Relaxed structures from a DFT study of Li on Cu's site at the intrinsic stacking fault on (111) in Cu (Fm-3m)

They can include metastable forms and reference structures, such as a clean host or a free molecule. Learned potentials proposed many of the starting structures, and made any amorphous part.

A guest at one site (Cu131Li), relaxed in r2SCAN:
132
Lattice="7.5852 -4.3793 0 0 8.7586 0 0 0 22.7193" pbc="T T T"
Cu 5.057 -2.92 2.059
Cu 1.264 -0.73 2.059
Cu 3.792 -0.73 2.058
Cu 6.321 -0.73 2.059
Cu 0 1.46 2.059
Cu 2.528 1.46 2.059
Cu 5.057 1.459 2.059
Cu 1.264 3.649 2.058
Cu 3.792 3.65 2.059
Cu 6.321 3.65 2.058
Cu 0 5.839 2.059
Cu 2.529 5.839 2.059
Cu 6.321 -3.649 4.123
Cu 2.529 -1.46 4.123
Cu 5.055 -1.459 4.12
Cu 1.264 0.73 4.123
Cu 3.793 0.73 4.123
Cu 6.321 0.73 4.124
Cu 0 2.92 4.123
Cu 2.528 2.92 4.123
Cu 5.058 2.921 4.12
Cu 1.264 5.107 4.12
Cu 3.793 5.109 4.124
Cu 0 7.299 4.123
Cu 3.792 -2.188 6.189
Cu 6.316 -2.187 6.18
Cu 0.001 0 6.187
Cu 2.528 0 6.187
Cu 5.055 0 6.189
Cu 1.264 2.189 6.187
Cu 3.797 2.192 6.18
Cu 6.322 2.191 6.189
Cu 0.001 4.378 6.189
Cu 2.528 4.378 6.189
Cu 5.059 4.379 6.189
Cu 1.264 6.564 6.18
Cu 5.054 -2.916 8.249
Cu 7.58 -2.917 8.243
Cu 6.316 -0.73 8.249
Cu 2.534 1.463 8.243
Cu 5.059 1.464 8.249
Cu 3.797 3.65 8.249
Cu 0.002 5.835 8.249
Cu 2.526 5.835 8.249
Cu 1.264 8.023 8.243
Cu 3.781 -0.723 8.259
Cu 1.264 3.636 8.259
Cu 6.333 3.656 8.259
Cu 6.311 -3.644 10.318
Cu 5.054 -1.458 10.318
Cu 7.576 -1.454 10.318
Li 1.264 0.73 10.322
Cu 3.803 0.735 10.318
Cu 6.321 0.73 10.317
Cu 2.538 2.926 10.318
Cu 5.06 2.921 10.318
Cu 1.264 5.106 10.318
Cu 3.793 5.109 10.317
Cu -0.001 7.288 10.318
Cu 2.529 7.288 10.318
Cu 5.054 -2.917 12.392
Cu 7.578 -2.915 12.399
Cu 3.78 -0.723 12.385
Cu 6.317 -0.729 12.392
Cu 2.536 1.464 12.399
Cu 5.06 1.463 12.392
Cu 1.264 3.635 12.385
Cu 3.797 3.65 12.392
Cu 6.334 3.657 12.385
Cu 0.001 5.835 12.392
Cu 2.527 5.835 12.392
Cu 1.264 8.02 12.399
Cu 2.531 -1.461 14.463
Cu 5.055 -1.459 14.457
Cu 1.264 0.73 14.455
Cu 3.795 0.729 14.463
Cu 6.321 0.73 14.46
Cu 0 2.922 14.463
Cu 2.529 2.922 14.463
Cu 5.058 2.92 14.457
Cu 7.583 2.918 14.463
Cu 1.264 5.108 14.457
Cu 3.793 5.109 14.46
Cu 6.318 5.108 14.463
Cu 3.793 -2.19 16.524
Cu 6.32 -2.189 16.522
Cu 0.001 0 16.522
Cu 2.528 0 16.522
Cu 5.057 0 16.524
Cu 1.264 2.189 16.522
Cu 3.793 2.19 16.522
Cu 6.32 2.189 16.524
Cu 0 4.38 16.524
Cu 2.528 4.38 16.524
Cu 5.056 4.379 16.524
Cu 1.264 6.568 16.522
Cu 5.057 -2.92 18.587
Cu 1.264 -0.73 18.586
Cu 3.792 -0.73 18.586
Cu 6.321 -0.73 18.587
Cu 0 1.46 18.586
Cu 2.529 1.46 18.586
Cu 5.056 1.46 18.587
Cu 1.264 3.649 18.586
Cu 3.792 3.649 18.587
Cu 6.321 3.65 18.586
Cu 0 5.839 18.587
Cu 2.528 5.839 18.587
Cu 1.264 0.73 20.65
Cu 6.321 -3.65 20.65
Cu 2.529 -1.46 20.65
Cu 5.057 -1.46 20.651
Cu 3.793 0.73 20.65
Cu 6.321 0.73 20.65
Cu 0 2.92 20.65
Cu 2.528 2.92 20.65
Cu 5.057 2.92 20.651
Cu 1.264 5.109 20.651
Cu 3.793 5.109 20.65
Cu 0 7.299 20.65
Cu 3.792 -2.19 22.714
Cu 6.321 -2.19 22.714
Cu 0 0 22.714
Cu 2.528 0 22.714
Cu 5.057 0 22.714
Cu 1.264 2.189 22.714
Cu 3.792 2.19 22.714
Cu 6.321 2.189 22.714
Cu 0 4.379 22.714
Cu 2.529 4.379 22.714
Cu 5.057 4.38 22.714
Cu 1.264 6.569 22.714

A guest at one site (Cu131Li), relaxed in r2SCAN:
132
Lattice="7.5852 -4.3793 0 0 8.7586 0 0 0 22.7193" pbc="T T T"
Cu 5.057 -2.92 2.06
Cu 1.264 -0.73 2.059
Cu 3.793 -0.73 2.059
Cu 6.319 -0.729 2.056
Cu 0 1.46 2.059
Cu 2.528 1.46 2.058
Cu 5.057 1.46 2.059
Cu 1.264 3.65 2.059
Cu 3.793 3.65 2.059
Cu 6.323 3.651 2.056
Cu 0 5.839 2.06
Cu 2.528 5.837 2.056
Cu 6.323 -3.649 4.125
Cu 5.056 -1.458 4.125
Cu 7.58 -1.457 4.115
Cu 1.265 0.73 4.122
Cu 3.792 0.73 4.122
Cu 6.319 0.73 4.125
Cu 2.528 2.919 4.122
Cu 5.062 2.922 4.115
Cu 1.265 5.108 4.125
Cu 3.792 5.108 4.125
Cu 0.001 7.3 4.125
Cu 2.528 7.293 4.115
Cu 6.319 -2.186 6.186
Cu 0.011 0.006 6.195
Cu 2.528 -0.006 6.178
Cu 5.046 0.006 6.195
Cu 7.581 0 6.186
Cu 1.259 2.193 6.178
Cu 3.798 2.193 6.178
Cu 6.323 2.193 6.186
Cu 2.528 4.367 6.195
Cu 5.06 4.379 6.186
Cu 1.266 6.566 6.186
Cu 3.791 6.566 6.186
Cu 5.057 -2.92 8.25
Cu 0 5.839 8.25
Cu 7.576 -2.919 8.25
Cu 3.797 -0.738 8.25
Cu 6.321 -0.73 8.251
Li 2.528 1.46 8.255
Cu 5.066 1.46 8.25
Cu 6.321 3.649 8.251
Cu 1.26 3.657 8.25
Cu 3.797 3.657 8.25
Cu 2.528 5.839 8.251
Cu 1.26 8.021 8.25
Cu 5.06 -1.461 10.318
Cu 2.528 -1.447 10.312
Cu 1.256 0.725 10.328
Cu 3.8 0.725 10.328
Cu 6.323 0.728 10.318
Cu 0.011 2.913 10.312
Cu 2.528 2.928 10.328
Cu 5.045 2.913 10.312
Cu 7.582 2.919 10.318
Cu 1.265 5.112 10.318
Cu 3.792 5.112 10.318
Cu 6.319 5.107 10.318
Cu 5.057 -2.92 12.391
Cu 7.582 -2.918 12.396
Cu 3.792 -0.733 12.396
Cu 6.321 -0.73 12.389
Cu 2.528 1.46 12.388
Cu 5.06 1.462 12.396
Cu 6.321 3.649 12.389
Cu 1.261 3.651 12.396
Cu 3.796 3.651 12.396
Cu 0 5.839 12.391
Cu 2.528 5.839 12.389
Cu 1.264 8.025 12.396
Cu 6.32 -3.65 14.46
Cu 2.528 -1.46 14.462
Cu 5.057 -1.46 14.46
Cu 1.265 0.73 14.459
Cu 3.792 0.73 14.459
Cu 6.322 0.729 14.46
Cu -0.001 2.92 14.462
Cu 2.528 2.919 14.459
Cu 5.057 2.92 14.462
Cu 1.264 5.11 14.46
Cu 3.793 5.11 14.46
Cu -0.001 7.298 14.46
Cu 3.793 -2.189 16.523
Cu 6.321 -2.19 16.523
Cu 0 0 16.522
Cu 2.528 0 16.523
Cu 5.057 0 16.522
Cu 1.264 2.19 16.523
Cu 3.792 2.19 16.523
Cu 6.321 2.189 16.523
Cu 0 4.379 16.523
Cu 2.528 4.38 16.522
Cu 5.056 4.379 16.523
Cu 1.264 6.569 16.523
Cu 5.057 -2.92 18.586
Cu 1.264 -0.73 18.587
Cu 3.793 -0.73 18.587
Cu 6.321 -0.73 18.587
Cu 0 1.459 18.587
Cu 2.528 1.46 18.586
Cu 5.057 1.459 18.587
Cu 1.264 3.65 18.587
Cu 3.792 3.65 18.587
Cu 6.321 3.649 18.587
Cu 0 5.839 18.586
Cu 2.528 5.839 18.587
Cu 1.264 0.73 20.65
Cu 3.792 0.73 20.65
Cu 2.528 2.919 20.65
Cu 6.321 -3.649 20.65
Cu 2.528 -1.459 20.65
Cu 5.057 -1.46 20.65
Cu 6.321 0.73 20.65
Cu 0 2.919 20.65
Cu 5.056 2.919 20.65
Cu 1.264 5.109 20.65
Cu 3.793 5.109 20.65
Cu 0 7.298 20.65
Cu 3.793 -2.19 22.714
Cu 6.321 -2.19 22.714
Cu 0.001 0 22.713
Cu 2.528 0 22.714
Cu 5.056 0 22.713
Cu 1.264 2.19 22.714
Cu 3.793 2.19 22.714
Cu 6.321 2.189 22.714
Cu 0 4.379 22.714
Cu 2.528 4.379 22.713
Cu 5.057 4.379 22.714
Cu 1.264 6.569 22.714

A guest at one site (Cu131Li), relaxed in r2SCAN:
132
Lattice="7.5852 -4.3793 0 0 8.7586 0 0 0 22.7193" pbc="T T T"
Cu 5.052 -2.917 2.051
Cu 1.264 -0.73 2.057
Cu 3.791 -0.73 2.061
Cu 6.322 -0.731 2.061
Cu 0 1.459 2.057
Cu 2.534 1.463 2.051
Cu 5.058 1.461 2.061
Cu 1.264 3.648 2.061
Cu 3.794 3.65 2.061
Cu 6.321 3.65 2.057
Cu 0 5.833 2.051
Cu 2.527 5.84 2.061
Cu 6.316 -3.646 4.113
Cu 2.517 -1.453 4.131
Cu 5.053 -1.46 4.123
Cu 1.27 0.733 4.113
Cu 3.794 0.733 4.123
Cu 6.323 0.727 4.123
Cu 0 2.907 4.131
Cu 2.532 2.92 4.123
Cu 5.068 2.926 4.131
Cu 1.262 5.106 4.123
Cu 3.791 5.112 4.123
Cu 0 7.293 4.113
Cu 3.793 -2.19 6.187
Cu 6.317 -2.182 6.187
Li 0 0 6.187
Cu 2.537 0 6.187
Cu 5.057 0 6.187
Cu 1.268 2.197 6.187
Cu 3.793 2.19 6.187
Cu 6.317 2.182 6.187
Cu 0 4.379 6.187
Cu 2.528 4.379 6.187
Cu 5.048 4.379 6.187
Cu 1.268 6.562 6.187
Cu 5.068 -2.926 8.242
Cu 2.517 1.453 8.242
Cu 0 5.852 8.242
Cu 1.27 -0.733 8.26
Cu 3.795 -0.733 8.251
Cu 6.323 -0.727 8.251
Cu 0 1.466 8.26
Cu 5.053 1.46 8.251
Cu 3.791 3.646 8.251
Cu 6.316 3.646 8.26
Cu 1.262 3.653 8.251
Cu 2.532 5.839 8.251
Cu 6.322 -3.65 10.32
Cu 2.534 -1.463 10.326
Cu 5.058 -1.461 10.316
Cu 1.264 0.73 10.32
Cu 3.791 0.729 10.316
Cu 6.321 0.732 10.316
Cu 0 2.926 10.326
Cu 2.527 2.918 10.316
Cu 5.051 2.916 10.326
Cu 1.264 5.111 10.316
Cu 3.794 5.108 10.316
Cu 0 7.3 10.32
Cu 5.056 -2.919 12.392
Cu 1.265 -0.73 12.393
Cu 3.794 -0.729 12.393
Cu 6.32 -0.729 12.393
Cu 0 1.46 12.393
Cu 2.529 1.46 12.392
Cu 5.057 1.458 12.393
Cu 1.266 3.65 12.393
Cu 6.321 3.649 12.393
Cu 3.791 3.65 12.393
Cu 0 5.839 12.392
Cu 2.528 5.838 12.393
Cu 6.321 -3.649 14.46
Cu 2.529 -1.46 14.46
Cu 5.057 -1.46 14.46
Cu 1.264 0.73 14.46
Cu 3.792 0.73 14.46
Cu 6.321 0.73 14.46
Cu 0 2.92 14.46
Cu 2.528 2.919 14.46
Cu 5.056 2.919 14.46
Cu 1.264 5.109 14.46
Cu 3.793 5.109 14.46
Cu 0 7.299 14.46
Cu 3.793 -2.19 16.523
Cu 6.321 -2.189 16.523
Cu 0 0 16.522
Cu 2.529 0 16.523
Cu 5.057 0 16.522
Cu 1.264 2.19 16.523
Cu 3.792 2.19 16.523
Cu 6.321 2.19 16.523
Cu 0 4.379 16.523
Cu 2.528 4.379 16.522
Cu 5.057 4.379 16.523
Cu 1.264 6.569 16.523
Cu 5.057 -2.92 18.586
Cu 1.264 -0.73 18.586
Cu 3.793 -0.73 18.586
Cu 6.321 -0.73 18.586
Cu 0 1.459 18.586
Cu 2.528 1.46 18.586
Cu 5.057 1.459 18.586
Cu 1.265 3.649 18.586
Cu 3.792 3.65 18.586
Cu 6.321 3.65 18.586
Cu 0 5.839 18.586
Cu 2.528 5.839 18.586
Cu 2.528 -1.459 20.649
Cu 0 2.919 20.649
Cu 5.057 2.92 20.649
Cu 6.321 -3.649 20.65
Cu 5.057 -1.46 20.65
Cu 1.264 0.73 20.65
Cu 3.793 0.73 20.65
Cu 6.321 0.73 20.65
Cu 2.528 2.92 20.65
Cu 1.264 5.109 20.65
Cu 3.793 5.109 20.65
Cu 0 7.299 20.65
Cu 3.79 -2.188 22.711
Cu 6.321 -2.189 22.714
Cu 0 0 22.713
Cu 2.529 0 22.714
Cu 5.057 0 22.715
Cu 1.264 2.19 22.714
Cu 3.795 2.191 22.711
Cu 6.321 2.189 22.714
Cu 0 4.377 22.711
Cu 2.528 4.379 22.715
Cu 5.056 4.379 22.714
Cu 1.264 6.569 22.714

A guest at one site (Cu131Li), relaxed in r2SCAN:
132
Lattice="7.5852 -4.3793 0 0 8.7586 0 0 0 22.7193" pbc="T T T"
Cu 0.011 0.006 0.003
Cu 5.046 0.006 0.003
Cu 2.528 4.367 0.003
Cu 5.057 -2.92 2.059
Cu 7.576 -2.92 2.059
Cu 3.797 -0.738 2.059
Cu 6.321 -0.73 2.059
Li 2.528 1.46 2.059
Cu 5.066 1.46 2.059
Cu 6.321 3.649 2.059
Cu 1.26 3.657 2.059
Cu 3.797 3.657 2.059
Cu 0 5.839 2.059
Cu 2.528 5.839 2.059
Cu 1.26 8.021 2.059
Cu 5.06 -1.46 4.124
Cu 2.528 -1.448 4.116
Cu 1.259 0.727 4.134
Cu 3.798 0.727 4.134
Cu 6.323 0.727 4.124
Cu 0.011 2.913 4.116
Cu 2.528 2.926 4.134
Cu 5.046 2.913 4.116
Cu 7.581 2.919 4.124
Cu 1.266 5.113 4.124
Cu 3.791 5.113 4.124
Cu 6.319 5.106 4.124
Cu 3.792 -2.188 6.186
Cu 6.323 -2.19 6.186
Cu 2.528 0 6.189
Cu 5.062 -0.003 6.195
Cu 1.265 2.189 6.189
Cu 3.792 2.189 6.189
Cu 6.319 2.189 6.186
Cu 0.001 4.378 6.186
Cu 2.528 4.385 6.195
Cu 5.056 4.378 6.186
Cu 7.58 4.376 6.195
Cu 1.265 6.57 6.186
Cu 5.057 -2.92 8.25
Cu 0 5.839 8.25
Cu 1.264 -0.73 8.251
Cu 3.793 -0.73 8.251
Cu 6.323 -0.731 8.253
Cu 0 1.46 8.251
Cu 2.528 1.46 8.252
Cu 5.057 1.46 8.251
Cu 1.264 3.65 8.251
Cu 3.793 3.65 8.251
Cu 6.319 3.648 8.253
Cu 2.528 5.842 8.253
Cu 6.321 -3.649 10.318
Cu 2.528 -1.459 10.32
Cu 5.057 -1.46 10.318
Cu 1.264 0.73 10.318
Cu 3.793 0.73 10.318
Cu 6.321 0.73 10.318
Cu 0.001 2.919 10.32
Cu 2.528 2.92 10.318
Cu 5.056 2.919 10.32
Cu 1.264 5.109 10.318
Cu 3.793 5.109 10.318
Cu 0 7.299 10.318
Cu 5.057 -2.92 12.391
Cu 1.264 -0.73 12.392
Cu 3.793 -0.73 12.392
Cu 6.321 -0.73 12.392
Cu 0 1.459 12.392
Cu 2.528 1.46 12.391
Cu 5.057 1.459 12.392
Cu 1.264 3.65 12.392
Cu 3.792 3.65 12.392
Cu 6.321 3.649 12.392
Cu 0 5.839 12.391
Cu 2.528 5.839 12.392
Cu 6.321 -3.649 14.459
Cu 2.528 -1.459 14.459
Cu 5.057 -1.46 14.459
Cu 1.265 0.73 14.459
Cu 3.792 0.73 14.459
Cu 6.321 0.73 14.459
Cu 0 2.919 14.459
Cu 2.528 2.919 14.459
Cu 5.057 2.919 14.459
Cu 1.264 5.109 14.459
Cu 3.793 5.109 14.459
Cu 0 7.298 14.459
Cu 3.793 -2.19 16.522
Cu 6.321 -2.19 16.522
Cu 0.001 0 16.521
Cu 2.528 0 16.522
Cu 5.056 0 16.521
Cu 1.264 2.19 16.522
Cu 3.793 2.19 16.522
Cu 6.321 2.189 16.522
Cu 0 4.379 16.522
Cu 2.528 4.379 16.521
Cu 5.057 4.379 16.522
Cu 1.264 6.569 16.522
Cu 5.057 -2.92 18.587
Cu 1.264 -0.73 18.586
Cu 3.793 -0.73 18.586
Cu 6.319 -0.729 18.583
Cu 0 1.46 18.586
Cu 2.528 1.46 18.585
Cu 5.057 1.46 18.586
Cu 1.264 3.65 18.586
Cu 3.793 3.65 18.586
Cu 6.323 3.651 18.583
Cu 0 5.839 18.587
Cu 2.528 5.837 18.583
Cu 7.58 -1.457 20.642
Cu 1.265 0.73 20.648
Cu 3.792 0.73 20.648
Cu 2.528 2.919 20.648
Cu 5.062 2.923 20.642
Cu 2.528 7.293 20.642
Cu 6.323 -3.649 20.652
Cu 5.056 -1.459 20.652
Cu 6.319 0.73 20.652
Cu 1.265 5.108 20.652
Cu 3.792 5.108 20.652
Cu 0.001 7.3 20.652
Cu 6.319 -2.187 22.714
Cu 2.528 -0.007 22.704
Cu 7.581 0 22.714
Cu 1.259 2.193 22.704
Cu 3.798 2.193 22.704
Cu 6.323 2.193 22.714
Cu 5.06 4.38 22.714
Cu 1.266 6.566 22.714
Cu 3.791 6.566 22.714

A guest at one site (Cu131Li), relaxed in r2SCAN:
132
Lattice="7.5852 -4.3793 0 0 8.7586 0 0 0 22.7193" pbc="T T T"
Cu 5.067 -2.926 2.052
Cu 1.27 -0.733 2.07
Cu 3.795 -0.733 2.06
Cu 6.323 -0.727 2.06
Cu 0 1.466 2.07
Cu 2.518 1.454 2.052
Cu 5.053 1.46 2.06
Cu 3.791 3.646 2.06
Cu 6.315 3.646 2.07
Cu 1.263 3.653 2.06
Cu 2.532 5.839 2.06
Cu 0 5.851 2.052
Cu 6.321 -3.65 4.125
Cu 2.534 -1.463 4.131
Cu 5.058 -1.461 4.122
Cu 1.264 0.73 4.125
Cu 3.791 0.73 4.122
Cu 6.322 0.731 4.122
Cu 0 2.926 4.131
Cu 2.527 2.918 4.122
Cu 5.052 2.916 4.131
Cu 1.264 5.111 4.122
Cu 3.794 5.109 4.122
Cu 0 7.299 4.125
Cu 3.795 -2.191 6.19
Cu 6.321 -2.189 6.188
Cu 0 0 6.188
Cu 2.529 0 6.188
Cu 5.057 0 6.186
Cu 1.264 2.19 6.188
Cu 3.79 2.188 6.19
Cu 6.321 2.189 6.188
Cu 0 4.382 6.19
Cu 2.528 4.379 6.186
Cu 5.056 4.379 6.188
Cu 1.264 6.569 6.188
Cu 5.057 -2.92 8.252
Cu 1.264 -0.73 8.251
Cu 3.793 -0.73 8.251
Cu 6.321 -0.73 8.251
Cu 0 1.46 8.251
Cu 2.528 1.459 8.252
Cu 5.057 1.46 8.251
Cu 1.264 3.649 8.251
Cu 3.793 3.65 8.251
Cu 6.321 3.649 8.251
Cu 0 5.84 8.252
Cu 2.528 5.839 8.251
Cu 6.321 -3.65 10.318
Cu 2.528 -1.46 10.318
Cu 5.057 -1.459 10.318
Cu 1.264 0.73 10.318
Cu 3.793 0.73 10.318
Cu 6.321 0.73 10.318
Cu 0 2.92 10.318
Cu 2.528 2.92 10.318
Cu 5.057 2.919 10.318
Cu 1.265 5.109 10.318
Cu 3.792 5.109 10.318
Cu 0 7.299 10.318
Cu 5.057 -2.919 12.391
Cu 1.264 -0.73 12.391
Cu 3.793 -0.73 12.392
Cu 6.321 -0.73 12.392
Cu 0 1.459 12.391
Cu 2.528 1.46 12.391
Cu 5.057 1.459 12.392
Cu 1.265 3.649 12.392
Cu 3.792 3.65 12.392
Cu 6.321 3.65 12.391
Cu 0 5.839 12.391
Cu 2.528 5.839 12.392
Cu 6.321 -3.649 14.459
Cu 2.528 -1.459 14.458
Cu 5.057 -1.46 14.459
Cu 1.264 0.73 14.459
Cu 3.793 0.73 14.459
Cu 6.321 0.73 14.459
Cu 0 2.919 14.458
Cu 2.528 2.92 14.459
Cu 5.057 2.92 14.458
Cu 1.264 5.109 14.459
Cu 3.793 5.109 14.459
Cu 0 7.299 14.459
Cu 3.79 -2.188 16.519
Cu 6.321 -2.189 16.522
Cu 0 0 16.521
Cu 2.529 0 16.522
Cu 5.057 0 16.523
Cu 1.264 2.19 16.522
Cu 3.795 2.191 16.519
Cu 6.321 2.189 16.522
Cu 0 4.377 16.519
Cu 2.528 4.379 16.523
Cu 5.056 4.379 16.522
Cu 1.264 6.569 16.522
Cu 5.052 -2.916 18.578
Cu 1.264 -0.73 18.584
Cu 3.791 -0.73 18.588
Cu 6.322 -0.731 18.588
Cu 0 1.459 18.584
Cu 2.534 1.463 18.578
Cu 5.058 1.461 18.588
Cu 1.264 3.648 18.588
Cu 3.794 3.65 18.588
Cu 6.321 3.65 18.584
Cu 0 5.833 18.578
Cu 2.527 5.84 18.588
Cu 6.315 -3.646 20.64
Cu 5.053 -1.46 20.65
Cu 1.27 0.733 20.64
Cu 3.795 0.733 20.65
Cu 6.323 0.727 20.65
Cu 2.532 2.92 20.65
Cu 1.263 5.106 20.65
Cu 3.791 5.112 20.65
Cu 0 7.292 20.64
Cu 2.518 -1.454 20.658
Cu 0 2.907 20.658
Cu 5.067 2.926 20.658
Cu 3.793 -2.19 22.714
Cu 6.316 -2.182 22.714
Li 0 0 22.714
Cu 2.538 0 22.714
Cu 5.057 0 22.714
Cu 1.269 2.198 22.714
Cu 3.793 2.19 22.714
Cu 6.316 2.182 22.714
Cu 0 4.379 22.714
Cu 2.528 4.379 22.714
Cu 5.048 4.379 22.714
Cu 1.269 6.561 22.714
